Relaxed surfaces of Mn5Co6As (Cmmm)

Miller indices refer to the conventional cell with roughly a = 4.0 Å, b = 12.1 Å, c = 5.7 Å. A slab's termination, or an adsorbate's site, needn't be the most stable one. Unless it was free, the lattice is the bulk crystal's, which may come from another functional.

A (010) slab (2 As, 12 Co and 10 Mn atoms, net moment 49.4 μB), relaxed in r2SCAN with the first 8 atoms held:
24
Lattice="4.0221 0 0 0 5.7009 0 0 0 24.3771" pbc="T T F"
Mn 0 0 11.16
Co 2.011 1.437 11.184
Mn 0 2.85 11.161
Co 2.011 4.263 11.184
Mn 2.011 0 13.193
Co 0 1.435 13.193
As 2.011 2.85 13.193
Co 0 4.266 13.193
Mn 0 0 7.141
Co 2.011 1.481 7.12
Co 2.011 4.219 7.12
As 0 2.85 7.201
Mn 2.011 0 9.136
Co 0 1.437 9.146
Co 0 4.264 9.146
Mn 2.011 2.85 9.173
Mn 0 0 15.237
Co 2.011 1.437 15.198
Co 2.011 4.264 15.198
Mn 0 2.85 15.274
Mn 2.011 0 17.155
Mn 2.011 2.85 17.204
Co 0 1.417 17.309
Co 0 4.284 17.309

A (100) slab (6 As, 36 Co and 30 Mn atoms, net moment 148.1 μB), relaxed in r2SCAN:
72
Lattice="5.7009 0 0 0 12.1069 0 0 0 24.3353" pbc="T T F"
Co 1.461 1.946 7.122
Co 4.24 1.946 7.122
Mn 0 3.972 7.128
Mn 2.85 4.018 7.127
Co 1.414 6.053 7.067
Co 4.286 6.053 7.067
Mn 0 8.134 7.128
Mn 2.85 8.089 7.127
Co 1.461 10.161 7.122
Co 4.24 10.161 7.122
Mn 0 0 7.219
As 2.85 0 7.166
Mn 0 2.036 9.133
Mn 2.85 2.031 9.149
Co 1.435 4.045 9.13
Co 4.266 4.045 9.13
Mn 0 6.053 9.108
Co 1.435 8.061 9.13
Co 4.266 8.061 9.13
Mn 0 10.071 9.133
Mn 2.85 10.076 9.149
Co 1.44 0 9.188
Co 4.261 0 9.188
As 2.85 6.053 9.16
Co 1.433 6.053 11.145
Co 4.268 6.053 11.145
Mn 0 0 11.179
As 2.85 0 11.192
Co 1.434 2.01 11.168
Co 4.267 2.01 11.168
Mn 0 4.019 11.156
Mn 2.85 4.016 11.155
Mn 0 8.088 11.156
Mn 2.85 8.091 11.155
Co 1.434 10.097 11.168
Co 4.267 10.097 11.168
As 2.85 6.053 13.143
Co 1.433 0 13.19
Co 4.268 0 13.19
Mn 0 2.034 13.179
Mn 2.85 2.038 13.18
Co 1.434 4.043 13.167
Co 4.267 4.043 13.167
Mn 0 6.053 13.157
Co 1.434 8.063 13.167
Co 4.267 8.063 13.167
Mn 0 10.072 13.179
Mn 2.85 10.069 13.18
Co 1.44 6.053 15.148
Co 4.261 6.053 15.148
Mn 0 0 15.227
As 2.85 0 15.175
Co 1.435 2.008 15.205
Co 4.266 2.008 15.205
Mn 0 4.018 15.202
Mn 2.85 4.023 15.186
Mn 0 8.089 15.202
Mn 2.85 8.084 15.186
Co 1.435 10.099 15.205
Co 4.266 10.099 15.205
Mn 0 6.053 17.116
Mn 2.85 2.036 17.208
Mn 0 2.081 17.208
Co 1.461 4.108 17.213
Co 4.24 4.108 17.213
As 2.85 6.053 17.17
Co 1.461 7.999 17.213
Co 4.24 7.999 17.213
Mn 0 10.026 17.208
Mn 2.85 10.071 17.208
Co 1.414 0 17.268
Co 4.286 0 17.268

A (001) slab (2 As, 12 Co and 10 Mn atoms, net moment 51.3 μB), relaxed in r2SCAN with the first 12 atoms held:
24
Lattice="4.0221 0 0 -2.0111 6.0534 0 0 0 24.2688" pbc="T T F"
Co 2.011 0 10.013
Co 0 2.01 10.015
Co 2.011 4.044 10.015
As 0 0 11.428
Mn 2.011 2.033 11.428
Mn 0 4.021 11.428
Co 2.011 0 12.843
Co 0 2.01 12.841
Co 2.011 4.044 12.841
Mn 0 0 14.278
Mn 2.011 2.033 14.278
Mn 0 4.02 14.278
Co 0 1.686 7.024
Co 2.011 4.367 7.024
Co 2.011 0 7.06
Mn 2.011 2.049 8.53
Mn 0 4.004 8.53
Mn 0 0 8.655
Co 2.011 0 15.719
Co 0 2.015 15.764
Co 2.011 4.038 15.764
As 0 0 17.02
Mn 2.011 1.988 17.183
Mn 0 4.065 17.183

A (132) slab (6 As, 36 Co and 30 Mn atoms, net moment 148.4 μB), relaxed in r2SCAN:
72
Lattice="8.5466 0 0 2.8679 8.06 0 0 0 24.3803" pbc="T T F"
Co 4.269 4.032 7.068
Co 7.162 4.081 7.12
Co 9.923 4.078 7.125
Co 9.932 8.011 7.12
Co 4.295 8.053 7.088
Mn 2.832 2.026 7.165
Mn 5.718 2.028 7.173
Mn 8.518 1.997 7.16
Mn 2.832 6.044 7.177
Mn 5.715 6.03 7.167
As 8.538 6.055 7.178
Co 7.142 8.02 7.161
Mn 2.859 4.042 9.136
Mn 5.689 4.024 9.131
Mn 11.39 8.048 9.12
As 2.84 0.004 9.196
Mn 5.702 0.008 9.176
Co 1.418 2.002 9.163
Co 4.262 2.005 9.16
Co 7.124 2.013 9.175
Mn 8.544 4.028 9.166
Co 9.955 6.046 9.169
Co 4.29 6.064 9.16
Co 7.133 6.054 9.176
Co 1.416 0.009 11.169
Co 4.26 0.004 11.173
Co 7.129 0.017 11.178
Mn 2.86 2.03 11.192
Mn 5.685 2.008 11.175
As 8.548 2.017 11.191
Co 4.286 4.026 11.188
Co 7.124 4.021 11.187
Co 9.969 4.016 11.183
Mn 2.85 6.035 11.174
Mn 5.704 6.043 11.188
Mn 8.568 6.052 11.204
Mn 0.003 0.003 13.192
Mn 2.857 0.011 13.207
Co 1.421 2.02 13.193
Co 4.284 2.03 13.197
Co 7.129 2.025 13.193
Mn 2.847 4.016 13.188
As 5.706 4.029 13.19
Mn 8.569 4.038 13.205
Co 4.291 6.037 13.211
Co 7.124 6.029 13.202
Co 9.994 6.042 13.208
Mn 8.554 8.054 13.177
Co 4.299 0 15.211
Mn 2.848 2.004 15.244
Mn 5.71 2.019 15.214
Mn 8.565 2.022 15.25
Co 1.445 4.041 15.22
Co 4.289 4.045 15.217
Co 7.13 4.033 15.205
As 2.867 6.042 15.184
Mn 8.552 6.038 15.205
Co 4.285 8.042 15.22
Co 9.989 8.052 15.204
Mn 5.732 6.058 15.26
Mn 2.875 0.002 17.204
Mn 8.539 0.016 17.213
Mn 2.876 4.02 17.215
Mn 5.736 4.049 17.221
Mn 8.536 4.018 17.207
Co 9.98 6.087 17.219
As 8.584 8.051 17.202
Co 1.438 2.015 17.313
Co 4.331 1.968 17.255
Co 7.092 1.966 17.26
Co 4.28 6.054 17.292
Co 7.189 6.096 17.261
